Relaxed structures from a DFT study of an ordered monolayer of the carboxylic acid C13H26O2 (R-COOH → RCOO* + ½ H2, R = dodecyl) on bare Au(111)

They can include metastable forms, forms that only their symmetry keeps from distorting, and reference structures, such as a clean host or a free molecule. Many lattices were held, and may come from another functional. Learned potentials proposed many of the starting structures, and made any amorphous part.

A slab (20 Au, 26 C, 50 H and 4 O atoms), relaxed in rev-vdW-DF2 with the first 10 atoms held:
100
Lattice="-1.4497 7.5328 0 -4.3491 -2.5109 0 0 0 42" pbc="T T F"
Au -4.349 -0.837 1
Au -1.45 -0.837 1
Au -2.899 1.674 1
Au -4.349 4.185 1
Au -1.45 4.185 1
Au -2.899 -1.674 3.367
Au -4.349 0.837 3.367
Au -1.45 0.837 3.367
Au -2.899 3.348 3.367
Au -1.45 5.859 3.367
Au -2.861 -0.028 5.717
Au -1.443 2.487 5.742
Au -5.753 4.959 5.745
Au -4.322 2.462 5.804
Au -2.875 4.998 5.77
Au -4.31 -0.889 8.055
Au -2.862 1.585 8.142
Au -4.327 4.142 8.147
Au -1.423 4.098 8.132
Au -2.871 6.659 8.111
O -1.431 -0.574 10.322
O -1.706 4.082 10.31
O -4.002 4.152 10.339
O -2.796 1.264 10.379
C -2.092 0.345 10.907
C -2.85 4.089 10.872
C -2.042 0.312 12.427
C -2.81 4.035 12.393
H -3.37 -1.397 12.56
H -4.164 2.371 12.573
H -1.118 -0.209 12.721
H -1.872 3.531 12.675
H -2.706 5.08 12.739
H -4.173 0.162 12.795
H -1.989 1.345 12.803
H -4.927 3.931 12.821
C -3.255 -0.406 13.034
C -4.011 3.357 13.044
C -3.083 -0.552 14.547
C -3.81 3.217 14.553
H -2.142 -1.102 14.743
H -2.867 2.664 14.741
H -4.398 -2.252 14.806
H -5.123 1.519 14.821
H -2.937 0.447 14.997
H -3.653 4.215 15.003
H -0.817 1.814 15.133
H -1.54 5.583 15.151
C -4.225 -1.264 15.269
C -4.946 2.506 15.285
C -3.945 -1.443 16.763
C -4.664 2.326 16.777
H -3.723 1.754 16.897
H -4.453 5.52 16.884
H -1.64 3.152 17.07
H -2.37 6.914 17.059
H -3.754 -0.456 17.223
H -4.47 3.312 17.238
H -1.65 0.941 17.439
C -0.711 0.36 17.53
C -1.431 4.129 17.543
H -2.369 4.711 17.451
C -0.381 0.155 19.009
C -1.105 3.923 19.022
H -4.519 0.824 19.108
H -5.247 4.587 19.094
H -2.443 2.25 19.329
H -3.172 6.019 19.324
H -4.506 -1.379 19.476
H -5.233 2.388 19.492
H -2.42 0.054 19.728
H -3.146 3.816 19.733
C -1.489 -0.542 19.797
C -2.214 3.222 19.805
H -0.944 2.395 21.346
C -1.868 3.002 21.277
H -1.663 6.166 21.336
C -2.588 6.771 21.269
H -3.235 1.357 21.592
H -3.95 5.122 21.587
H -0.892 0.208 21.739
H -1.62 3.971 21.747
H -3.171 -0.836 22.007
H -3.901 2.933 22.014
C -2.98 2.32 22.072
C -3.698 6.087 22.065
C -2.622 2.077 23.539
C -3.34 5.847 23.532
H -1.7 1.467 23.584
H -2.417 5.24 23.579
H -4.024 0.436 23.835
H -4.737 4.202 23.837
H -1.641 -0.725 24.015
H -2.37 3.036 24.023
C -3.734 1.38 24.32
C -4.451 5.151 24.315
H -3.906 -1.754 24.364
H -4.636 2.011 24.375
H -3.427 1.149 25.353
H -4.145 4.929 25.35

A slab (20 Au, 26 C, 50 H and 4 O atoms), relaxed in rev-vdW-DF2 with the first 10 atoms held:
100
Lattice="-1.4497 7.5328 0 -4.3491 -2.5109 0 0 0 42" pbc="T T F"
Au -4.349 -0.837 1
Au -1.45 -0.837 1
Au -2.899 1.674 1
Au -4.349 4.185 1
Au -1.45 4.185 1
Au -2.899 -1.674 3.367
Au -4.349 0.837 3.367
Au -1.45 0.837 3.367
Au -2.899 3.348 3.367
Au -1.45 5.859 3.367
Au -2.861 -0.066 5.744
Au -4.311 2.51 5.742
Au -1.396 2.485 5.714
Au -5.777 4.992 5.813
Au -2.844 4.988 5.768
Au -2.801 1.607 8.053
Au -4.241 4.101 8.125
Au -1.333 4.114 8.097
Au -4.278 -0.876 8.151
Au -2.824 6.644 8.168
O -1.162 3.951 10.314
O -4.164 4.348 10.298
O -4.652 -0.681 10.371
O -3.113 6.389 10.362
C -0.805 2.877 10.895
C -3.702 5.389 10.876
C -1.058 2.838 12.397
C -3.94 5.404 12.38
H -2.156 2.755 12.503
H -5.034 5.301 12.49
H -2.33 0.006 12.613
H -5.267 2.472 12.614
H -0.622 1.918 12.812
H -3.511 4.474 12.792
C -1.984 -0.905 13.13
C -4.917 1.57 13.144
H -3.812 1.599 13.111
H -2.331 6.658 13.088
H -3.563 -0.904 14.606
C -2.456 -0.91 14.585
H -2.143 4.093 14.621
C -1.036 4.086 14.599
H -2.209 1.214 14.927
H -5.134 3.702 14.926
H -0.735 3.141 15.09
H -3.607 5.674 15.07
H -0.833 0.236 15.445
C -1.939 0.261 15.42
H -3.756 2.724 15.443
C -4.862 2.752 15.423
H -3.586 0.292 16.818
C -2.48 0.252 16.849
H -2.151 5.301 16.831
C -1.045 5.261 16.856
H -2.205 2.362 17.245
H -5.109 4.861 17.241
H -2.231 -0.714 17.328
H -5.142 1.786 17.338
C -1.962 1.394 17.722
C -4.87 3.894 17.723
H -0.857 1.35 17.771
H -3.766 3.845 17.772
H -3.639 1.407 19.086
C -2.534 1.366 19.139
C -5.442 3.874 19.141
H -2.197 6.434 19.088
H -3.706 -1.556 19.567
H -2.295 0.393 19.61
H -5.21 2.901 19.614
H -2.264 3.469 19.569
C -2.031 2.494 20.038
C -4.931 5.001 20.038
H -0.927 2.449 20.107
H -3.827 4.947 20.106
H -0.833 -0.011 21.369
C -2.629 2.449 21.445
H -3.733 2.493 21.37
C -5.529 4.961 21.444
H -3.814 -0.474 21.903
H -2.4 1.47 21.907
H -5.306 3.982 21.908
H -2.371 4.546 21.904
C -3.586 -1.455 22.364
H -1.037 3.525 22.444
C -2.14 3.567 22.365
H -3.933 6.034 22.443
H -0.954 1.018 23.667
H -3.857 3.529 23.669
C -4.202 -1.512 23.763
C -2.756 3.509 23.764
H -3.953 0.606 24.215
H -2.512 2.537 24.231
H -5.406 5.051 24.231
H -2.502 5.625 24.22
C -3.747 -0.374 24.675
C -2.298 4.645 24.677
H -2.664 -0.426 24.868
H -1.215 4.59 24.871
H -4.262 -0.402 25.648
H -2.814 4.616 25.65

A slab (20 Au, 26 C, 50 H and 4 O atoms), relaxed in rev-vdW-DF2 with the first 10 atoms held:
100
Lattice="-1.4497 7.5328 0 -4.3491 -2.5109 0 0 0 42" pbc="T T F"
Au -4.349 -0.837 1
Au -1.45 -0.837 1
Au -2.899 1.674 1
Au -4.349 4.185 1
Au -1.45 4.185 1
Au -2.899 -1.674 3.367
Au -4.349 0.837 3.367
Au -1.45 0.837 3.367
Au -2.899 3.348 3.367
Au -1.45 5.859 3.367
Au -4.323 2.488 5.735
Au -1.392 2.484 5.727
Au -2.857 -0.057 5.761
Au -5.76 4.986 5.786
Au -2.861 5.013 5.769
Au -4.299 -0.852 8.142
Au -2.839 1.629 8.055
Au -4.26 4.15 8.105
Au -1.375 4.173 8.093
Au -2.844 6.707 8.205
O -4.326 -1.071 10.338
O -3.972 3.871 10.291
O -1.68 3.909 10.262
O -1.187 -0.504 10.46
C -2.817 3.751 10.812
C -0.52 0.459 10.95
H -3.856 1.507 12.303
C -2.771 3.385 12.284
C -0.295 0.479 12.465
H -4.875 2.925 12.493
H -1.787 2.936 12.484
H -5.092 5.06 12.613
H -4.554 -0.978 12.776
C -3.904 2.498 12.793
H -2.784 4.344 12.834
H -2.85 6.229 12.936
H -2.337 0.17 13.099
C -1.339 -0.262 13.293
C -3.804 2.382 14.313
H -4.922 0.551 14.633
H -2.827 1.941 14.59
H -3.789 3.405 14.74
H -1.549 4.53 14.706
C -1.05 -0.236 14.797
C -4.918 1.598 14.994
H -1.505 6.855 14.996
H -0.982 0.814 15.145
H -3.603 5.503 15.298
H -3.111 -0.554 15.365
C -2.116 -0.969 15.615
C -4.787 1.625 16.514
H -3.812 1.197 16.812
H -1.576 2.344 16.932
H -4.761 2.68 16.85
H -2.535 3.823 16.935
C -1.913 -0.905 17.131
C -1.559 3.407 17.245
H -2.378 6.199 17.395
H -1.873 0.154 17.451
H -3.998 -1.211 17.62
H -4.491 4.842 17.612
C -3.015 -1.625 17.913
C -1.427 3.491 18.763
H -4.8 0.562 19.074
H -1.403 4.557 19.067
H -2.568 1.712 19.215
H -3.524 3.193 19.2
C -2.862 -1.533 19.433
C -2.548 2.779 19.513
H -2.834 -0.468 19.734
H -3.333 5.581 19.734
H -0.608 0.685 19.894
H -5.454 4.223 19.913
C -3.979 -2.241 20.203
C -2.412 2.88 21.03
H -1.436 2.463 21.342
H -2.385 3.949 21.322
H -3.555 1.107 21.499
H -4.509 2.589 21.471
C -3.835 -2.132 21.722
C -3.533 2.176 21.789
H -3.809 -1.064 22.01
H -4.306 4.988 22.029
H -1.58 0.09 22.194
H -2.078 6.139 22.219
C -0.6 -0.322 22.5
C -3.403 2.287 23.307
H -2.428 1.876 23.622
H -3.381 3.356 23.591
H -4.547 0.503 23.806
H -1.163 4.499 23.77
C -0.448 -0.201 24.018
C -4.53 1.577 24.052
H -0.421 0.869 24.296
H -5.268 4.411 24.322
H -2.548 -0.479 24.542
H -3.044 5.558 24.57
C -1.562 -0.897 24.797
H -4.426 1.67 25.144
H -1.422 -0.791 25.885

A slab (12 Au, 13 C, 25 H and 2 O atoms), relaxed in rev-vdW-DF2 with the first 6 atoms held:
52
Lattice="0 5.0219 0 -4.3491 -2.5109 0 0 0 42" pbc="T T F"
Au -1.45 -0.837 1
Au -2.899 1.674 1
Au 0 1.674 1
Au -2.899 -1.674 3.367
Au -1.45 0.837 3.367
Au 0 3.348 3.367
Au -1.452 2.502 5.738
Au -2.921 0.016 5.768
Au -4.319 2.521 5.77
Au -1.448 -0.817 8.074
Au -0.003 1.715 8.13
Au -2.894 1.713 8.179
O -0.276 1.587 10.324
O -2.567 1.579 10.408
C -1.401 1.472 10.91
H -3.541 -1.368 12.43
H -1.47 0.002 12.412
C -1.336 1.102 12.391
H -2.216 1.527 12.9
H -4.288 0.07 13.13
C -0.023 1.478 13.073
H -4.306 2.276 14.388
C -4.227 -1.643 14.466
H -2.067 3.46 14.465
C -2.902 -1.28 15.136
H -0.719 1.182 15.115
H -2.838 -0.179 15.248
H -2.756 1.977 16.378
C -2.698 3.078 16.497
H -0.538 3.187 16.474
H -3.534 -1.672 17.171
C -1.371 3.443 17.158
H -1.318 -0.48 17.292
H -1.2 1.657 18.366
H -3.338 0.357 18.486
C -1.151 2.755 18.504
C -4.173 0.61 19.168
H -1.985 3.008 19.187
H -4.125 1.708 19.306
H -3.997 -1.179 20.373
C -3.959 -0.081 20.514
H -1.798 0.041 20.525
C -2.644 0.296 21.193
H -0.454 2.674 21.188
H -2.601 1.395 21.322
H -2.472 3.545 22.418
C -2.44 -0.379 22.55
H -0.264 4.789 22.589
H -3.29 -0.13 23.212
C -1.13 0.022 23.223
H -1.096 1.109 23.404
H -0.996 -0.484 24.193

A slab (12 Au, 13 C, 25 H and 2 O atoms), relaxed in rev-vdW-DF2 with the first 6 atoms held:
52
Lattice="0 5.0219 0 -4.3491 -2.5109 0 0 0 42" pbc="T T F"
Au -1.45 -0.837 1
Au -2.899 1.674 1
Au 0 1.674 1
Au -2.899 -1.674 3.367
Au -1.45 0.837 3.367
Au 0 3.348 3.367
Au -2.913 0.003 5.737
Au -4.331 -2.491 5.77
Au -1.453 2.484 5.766
Au -2.878 1.644 8.129
Au -1.446 4.172 8.074
Au -4.327 -0.859 8.175
O -3.134 1.497 10.318
O -4.322 -0.464 10.408
C -3.818 0.591 10.905
H -1.845 3.226 12.266
C -4.038 0.848 12.392
H -3.917 1.932 12.541
H -3.205 0.362 12.935
H -1.084 1.788 12.94
C -1.036 2.892 12.942
H -3.418 -1.662 14.314
H -1.183 -0.469 14.312
C -1.256 3.448 14.351
C -2.591 3.067 14.989
H -0.429 3.122 15.012
H -2.66 1.966 15.088
H -2.735 -0.202 16.244
H -0.616 1.117 16.325
C -2.803 -1.302 16.355
C -4.136 -1.66 17.009
H -1.974 3.438 17.032
H -4.2 2.263 17.141
H -4.29 0.124 18.222
C -4.348 -0.974 18.358
H -2.162 1.436 18.35
H -3.513 -1.234 19.037
C -1.324 1.18 19.028
H -1.38 0.082 19.169
H -1.481 2.972 20.229
H -3.688 1.77 20.404
C -1.525 1.874 20.373
H -0.678 1.627 21.042
C -2.837 1.509 21.064
H -2.889 0.41 21.195
H -2.982 3.286 22.282
C -3.018 2.189 22.42
H -0.846 -0.447 22.502
C -4.319 1.801 23.118
H -2.159 1.938 23.069
H -0.012 3.225 23.3
H -0.077 4.819 24.09

A slab (12 Au, 13 C, 25 H and 2 O atoms), relaxed in rev-vdW-DF2 with the first 6 atoms held:
52
Lattice="0 5.0219 0 -4.3491 -2.5109 0 0 0 42" pbc="T T F"
Au -1.45 -0.837 1
Au -2.899 1.674 1
Au 0 1.674 1
Au -2.899 -1.674 3.367
Au -1.45 0.837 3.367
Au 0 3.348 3.367
Au -1.42 2.533 5.733
Au -2.874 -0.014 5.769
Au -0.004 0.024 5.768
Au -4.285 -0.781 8.127
Au -2.846 1.713 8.072
Au -1.381 -0.798 8.179
O -0.239 1.83 10.31
O -1.37 3.823 10.415
C -0.898 2.749 10.904
H -3.285 2.61 12.252
C -1.127 2.484 12.388
H -1.006 1.4 12.533
H -2.527 -0.968 12.922
C -2.479 2.95 12.929
H -0.3 2.972 12.938
H -0.516 -0.016 14.313
H -2.63 1.295 14.308
C -2.701 2.401 14.341
C -4.032 -2.232 14.981
H -1.872 2.728 14.999
H -4.093 -1.13 15.073
H -2.051 -0.263 16.34
H -4.174 1.046 16.253
C -4.237 2.148 16.354
C -1.215 0.006 17.015
H -3.402 2.434 17.024
H -1.271 1.106 17.138
H -1.371 3.254 18.245
C -1.422 -0.668 18.372
H -3.585 -0.556 18.371
C -2.743 -0.3 19.045
H -0.582 4.616 19.044
H -2.792 0.799 19.18
H -2.905 2.937 20.259
C -2.946 -0.986 20.396
H -0.759 1.647 20.421
H -2.098 -0.737 21.063
C -4.257 -0.609 21.083
H -4.298 0.491 21.21
H -0.066 0.132 22.313
C -0.102 1.23 22.442
H -2.278 1.368 22.494
H -3.598 -1.026 23.098
C -1.41 1.626 23.123
H -1.448 2.713 23.304
H -1.535 1.12 24.094

A slab (12 Au atoms), relaxed in rev-vdW-DF2 with the first 6 atoms held:
12
Lattice="0 5.0219 0 -4.3491 -2.5109 0 0 0 42" pbc="T T F"
Au -1.45 -0.837 1
Au -2.899 1.674 1
Au 0 1.674 1
Au -2.899 -1.674 3.367
Au -1.45 0.837 3.367
Au 0 3.348 3.367
Au -4.348 -2.506 5.745
Au -2.9 0.006 5.745
Au -1.449 2.513 5.746
Au -1.449 -0.824 8.149
Au -2.897 1.688 8.164
Au -0.001 1.687 8.161

A slab (28 Au, 26 C, 50 H and 4 O atoms), relaxed in rev-vdW-DF2 with the first 14 atoms held:
108
Lattice="-7.2484 2.5109 0 -5.7987 -5.0219 0 0 0 42" pbc="T T F"
Au -8.698 -3.348 1
Au -5.799 -3.348 1
Au -10.148 -0.837 1
Au -7.248 -0.837 1
Au -4.349 -0.837 1
Au -1.45 -0.837 1
Au -5.799 1.674 1
Au -7.248 -4.185 3.367
Au -11.598 -1.674 3.367
Au -8.698 -1.674 3.367
Au -5.799 -1.674 3.367
Au -2.899 -1.674 3.367
Au -7.248 0.837 3.367
Au -4.349 0.837 3.367
Au -7.253 -2.556 5.732
Au -4.347 -2.534 5.733
Au -8.699 -0.035 5.727
Au -7.208 2.458 5.746
Au -10.148 -2.514 5.792
Au -5.768 -0.021 5.775
Au -2.902 -0.025 5.753
Au -8.673 -3.419 8.105
Au -5.807 -3.412 8.106
Au -7.245 -0.894 8.109
Au -4.368 -0.916 8.135
Au -1.397 -0.887 8.099
Au -10.124 -0.843 8.142
Au -5.799 1.633 8.218
O -8.908 -3.375 10.281
O -4.304 -1.178 10.36
O -10.067 -0.407 10.37
O -5.39 1.785 10.44
C -10.008 -3.222 10.91
C -3.497 -1.99 10.92
H -1.862 -0.168 11.972
H -8.366 -1.457 12.108
H -8.341 0.779 12.258
C -9.846 -2.987 12.411
H -7.687 -3.039 12.445
C -3.258 -1.772 12.406
C -1.904 -1.069 12.61
H -10.694 -2.369 12.745
C -8.495 -2.35 12.745
H -4.08 -1.16 12.809
H -3.26 -2.744 12.925
H -4.162 1.054 12.912
H -5.951 -4.23 13.637
H -6.796 -0.494 13.762
H -6.767 1.709 14.048
C -1.675 -0.684 14.071
H -6.157 -2.086 14.169
C -8.313 -1.963 14.211
C -0.299 -0.068 14.321
H -2.462 0.026 14.392
C -6.932 -1.349 14.452
H -9.097 -1.245 14.518
H -9.044 0.934 14.715
H -8.444 -2.849 14.863
H -4.339 -3.194 15.343
H -5.148 0.557 15.401
C -5.892 -4.639 15.767
H -10.983 -2.285 15.769
H -4.527 -1.041 15.822
C -6.686 -0.886 15.887
H -6.668 -3.897 16.035
C -11.756 -1.537 16.029
C -5.293 -0.292 16.098
H -7.451 -0.138 16.171
H -7.505 2.033 16.446
H -6.829 -1.737 16.581
H -2.748 -2.146 17.034
H -9.301 -3.403 17.069
C -4.3 -3.587 17.471
H -9.39 -1.235 17.465
H -2.889 0.019 17.492
C -5.049 0.179 17.532
H -5.074 -2.841 17.734
C -10.161 -0.485 17.724
C -3.657 0.769 17.761
H -5.815 0.928 17.806
H -11.712 -1.93 18.156
H -5.202 -0.672 18.224
H -7.694 -2.33 18.742
H -8.406 1.434 18.714
H -7.786 -0.161 19.139
H -7.067 -3.925 19.158
C -9.228 -3.783 19.197
C -9.946 -0.016 19.163
C -7.842 -3.184 19.431
H -3.471 -1.78 19.425
C -8.56 0.582 19.405
H -10 -3.037 19.464
H -10.105 -0.865 19.855
H -3.584 0.389 19.891
H -12.592 -2.502 20.372
H -6.071 -1.247 20.397
C -8.338 1.055 20.843
H -5.434 -2.828 20.891
C -7.613 -2.713 20.868
H -6.159 0.941 20.876
C -6.232 -2.095 21.082
H -8.396 -1.98 21.135
H -1.873 -0.723 21.105
C -6.959 1.675 21.061
H -8.477 0.205 21.534
H -7.75 -3.565 21.56
H -6.106 -1.721 22.111
H -6.837 2.053 22.088

A slab (28 Au, 26 C, 50 H and 4 O atoms), relaxed in rev-vdW-DF2 with the first 14 atoms held:
108
Lattice="-2.8994 10.0437 0 -4.3491 -2.5109 0 0 0 42" pbc="T T F"
Au -4.349 -0.837 1
Au -1.45 -0.837 1
Au -2.899 1.674 1
Au -4.349 4.185 1
Au -1.45 4.185 1
Au -5.799 6.696 1
Au -2.899 6.696 1
Au -2.899 -1.674 3.367
Au -4.349 0.837 3.367
Au -1.45 0.837 3.367
Au -5.799 3.348 3.367
Au -2.899 3.348 3.367
Au -4.349 5.859 3.367
Au -2.899 8.37 3.367
Au -4.367 2.525 5.724
Au -1.451 2.541 5.734
Au -5.828 5.043 5.734
Au -2.891 -0.012 5.785
Au -0.03 0.041 5.787
Au -2.896 5.06 5.796
Au -4.351 7.55 5.754
Au -2.955 1.725 8.069
Au -4.421 4.196 8.122
Au -1.524 4.204 8.145
Au -5.833 6.687 8.1
Au -4.417 -0.837 8.16
Au -1.514 -0.827 8.201
Au -2.965 6.714 8.197
O -4.242 -0.344 10.337
O -1.186 4.058 10.345
O -2.949 7.026 10.425
O -4.037 9.043 10.429
C -4.7 0.728 10.852
C -3.385 8.094 10.972
H -3.223 2.949 11.625
C -4.17 1.09 12.23
H -4.87 3.14 12.232
H -6.425 7.633 12.237
H -3.246 0.513 12.391
C -3.926 2.592 12.401
C -3.073 8.235 12.463
H -2.201 7.593 12.675
H -0.843 0.227 12.78
C -2.819 9.676 12.91
H -4.908 0.739 12.975
H -3.926 7.798 13.018
H -2.447 4.794 13.287
C -3.37 2.895 13.789
H -2.421 2.338 13.934
H -4.078 4.934 13.95
H -2.814 -0.884 14.117
C -3.125 4.378 14.058
C -6.684 7.246 14.36
H -5.753 6.654 14.471
H -4.062 2.499 14.558
H -4.467 -0.78 14.726
C -3.528 -1.361 14.816
H -3.075 9.279 15.032
H -5.956 4.013 15.073
C -2.55 4.61 15.454
H -1.599 4.048 15.552
H -3.25 6.643 15.715
C -2.302 6.074 15.808
H -2.053 0.698 15.894
C -2.993 -1.22 16.24
H -3.233 4.166 16.205
H -4.948 8.252 16.34
H -3.696 0.805 16.53
C -2.748 0.24 16.626
H -5.142 5.655 16.903
H -3.701 -1.681 16.955
C -6.091 3.733 17.219
H -5.144 3.161 17.303
H -2.437 8.267 17.542
C -5.84 5.184 17.622
H -1.262 2.349 17.662
H -2.436 5.777 17.944
C -2.191 0.428 18.036
H -1.24 -0.132 18.135
H -2.906 2.454 18.299
C -1.954 1.895 18.399
H -2.885 -0.026 18.77
H -4.336 7.247 18.768
C -5.284 5.317 19.039
H -4.336 4.747 19.111
H -4.81 1.5 19.445
H -5.984 7.333 19.398
C -5.038 6.761 19.475
C -1.398 2.093 19.809
H -5.979 4.832 19.751
H -0.446 1.534 19.909
H -2.112 4.121 20.061
C -1.164 3.559 20.172
H -2.091 1.638 20.543
H -3.545 8.834 20.643
C -4.488 6.88 20.897
H -3.543 6.309 20.967
H -4.037 3.184 21.231
H -2.293 -1.14 21.306
C -4.251 8.329 21.324
C -4.972 1.245 21.59
H -5.19 6.393 21.6
H -4.027 0.679 21.697
C -4.736 2.713 21.942
H -5.678 3.286 21.904
H -1.329 3.307 22.313
H -3.839 8.392 22.344
H -4.316 2.828 22.954

A slab (28 Au atoms), relaxed in rev-vdW-DF2 with the first 14 atoms held:
28
Lattice="-2.8994 10.0437 0 -4.3491 -2.5109 0 0 0 42" pbc="T T F"
Au -4.349 -0.837 1
Au -1.45 -0.837 1
Au -2.899 1.674 1
Au -4.349 4.185 1
Au -1.45 4.185 1
Au -5.799 6.696 1
Au -2.899 6.696 1
Au -2.899 -1.674 3.367
Au -4.349 0.837 3.367
Au -1.45 0.837 3.367
Au -5.799 3.348 3.367
Au -2.899 3.348 3.367
Au -4.349 5.859 3.367
Au -2.899 8.37 3.367
Au -4.344 -2.506 5.759
Au -2.89 0.006 5.76
Au -4.34 2.518 5.761
Au -1.443 2.516 5.76
Au -5.791 5.027 5.76
Au -2.89 5.028 5.761
Au -4.34 7.539 5.761
Au -4.336 -0.828 8.188
Au -1.437 -0.828 8.189
Au -2.886 1.683 8.19
Au -4.337 4.194 8.191
Au -1.438 4.193 8.189
Au -5.787 6.705 8.189
Au -2.888 6.704 8.19

A slab (28 Au, 26 C, 50 H and 4 O atoms), relaxed in rev-vdW-DF2 with the first 14 atoms held:
108
Lattice="-7.2484 2.5109 0 -5.7987 -5.0219 0 0 0 42" pbc="T T F"
Au -8.698 -3.348 1
Au -5.799 -3.348 1
Au -10.148 -0.837 1
Au -7.248 -0.837 1
Au -4.349 -0.837 1
Au -1.45 -0.837 1
Au -5.799 1.674 1
Au -7.248 -4.185 3.367
Au -11.598 -1.674 3.367
Au -8.698 -1.674 3.367
Au -5.799 -1.674 3.367
Au -2.899 -1.674 3.367
Au -7.248 0.837 3.367
Au -4.349 0.837 3.367
Au -10.133 -2.569 5.748
Au -4.337 -2.543 5.716
Au -8.673 -0.053 5.724
Au -2.889 -0.035 5.717
Au -7.233 2.484 5.746
Au -7.213 -2.534 5.777
Au -5.829 -0.027 5.85
Au -8.658 -3.448 8.056
Au -5.709 -3.428 8.099
Au -10.08 -0.88 8.079
Au -4.312 -0.925 8.143
Au -1.427 -0.939 8.101
Au -5.776 1.574 8.192
Au -7.228 -0.921 8.327
O -8.513 -3.593 10.214
O -5.503 -3.421 10.31
O -11.475 -2.81 10.368
O -7.956 -1.406 10.573
C -8.314 -2.563 10.947
C -12.121 -1.848 10.898
H -4.487 0.96 12.089
H -1.005 -0.521 12.18
C -8.565 -2.813 12.439
C -12.237 -1.879 12.412
H -3.011 0.058 12.367
H -6.812 1.015 12.444
C -3.58 0.937 12.717
H -5.428 -3.443 12.761
H -9.06 -1.912 12.842
C -7.32 1.939 12.772
H -7.574 -2.852 12.931
H -11.237 -1.988 12.86
H -5.68 -0.507 13.734
H -9.374 0.588 13.887
H -4.205 -1.406 14.084
C -3.973 0.746 14.184
H -7.891 -0.289 14.262
C -7.667 1.854 14.253
C -4.799 -0.528 14.404
H -10.354 -3.4 14.534
C -8.485 0.6 14.548
H -0.98 0.244 14.563
H -3.071 0.713 14.825
H -6.741 1.848 14.86
H -6.94 -2.021 15.39
H -10.601 -0.836 15.56
H -5.451 -2.888 15.775
C -5.263 -0.729 15.85
H -9.109 -1.69 15.958
C -8.932 0.464 15.999
C -6.065 -2.015 16.069
C -9.728 -0.817 16.241
H -5.872 0.14 16.164
H -2.293 -1.169 16.285
H -4.383 -0.733 16.522
H -8.048 0.481 16.665
H -8.216 -3.499 17.064
H -11.868 -2.284 17.228
H -6.724 -4.355 17.456
C -6.544 -2.197 17.512
H -10.376 -3.137 17.627
C -7.341 -3.483 17.743
C -10.205 -0.981 17.681
H -7.161 -1.326 17.806
C -10.997 -2.266 17.911
H -3.575 -2.62 17.965
H -5.67 -2.185 18.191
H -9.33 -0.962 18.36
H -3.705 0.084 18.749
H -7.363 1.309 18.91
H -2.221 -0.787 19.132
C -7.819 -3.652 19.187
H -5.877 0.433 19.272
C -11.477 -2.434 19.352
C -2.826 0.091 19.423
H -8.432 -2.777 19.473
H -4.843 -4.071 19.637
C -6.481 1.308 19.579
H -6.946 -3.64 19.867
H -10.604 -2.421 20.033
H -5.014 -1.345 20.418
H -8.662 -0.131 20.555
H -3.553 -2.243 20.875
C -3.301 -0.073 20.868
H -7.205 -1.042 21.002
C -6.946 1.126 21.025
C -4.137 -1.334 21.086
C -7.788 -0.134 21.225
H -3.886 0.818 21.158
H -7.524 2.016 21.331
H -2.424 -0.089 21.541
H -6.065 1.095 21.692
H -4.506 -1.406 22.121
H -8.159 -0.22 22.259

A slab (28 Au atoms), relaxed in rev-vdW-DF2 with the first 14 atoms held:
28
Lattice="-7.2484 2.5109 0 -5.7987 -5.0219 0 0 0 42" pbc="T T F"
Au -8.698 -3.348 1
Au -5.799 -3.348 1
Au -10.148 -0.837 1
Au -7.248 -0.837 1
Au -4.349 -0.837 1
Au -1.45 -0.837 1
Au -5.799 1.674 1
Au -7.248 -4.185 3.367
Au -11.598 -1.674 3.367
Au -8.698 -1.674 3.367
Au -5.799 -1.674 3.367
Au -2.899 -1.674 3.367
Au -7.248 0.837 3.367
Au -4.349 0.837 3.367
Au -10.138 -2.534 5.749
Au -7.238 -2.535 5.749
Au -4.342 -2.534 5.749
Au -8.685 -0.024 5.749
Au -5.786 -0.024 5.747
Au -2.887 -0.028 5.749
Au -7.235 2.482 5.748
Au -8.688 -3.393 8.181
Au -5.785 -3.392 8.185
Au -10.133 -0.877 8.183
Au -7.235 -0.881 8.182
Au -4.338 -0.881 8.185
Au -1.436 -0.879 8.183
Au -5.785 1.633 8.186
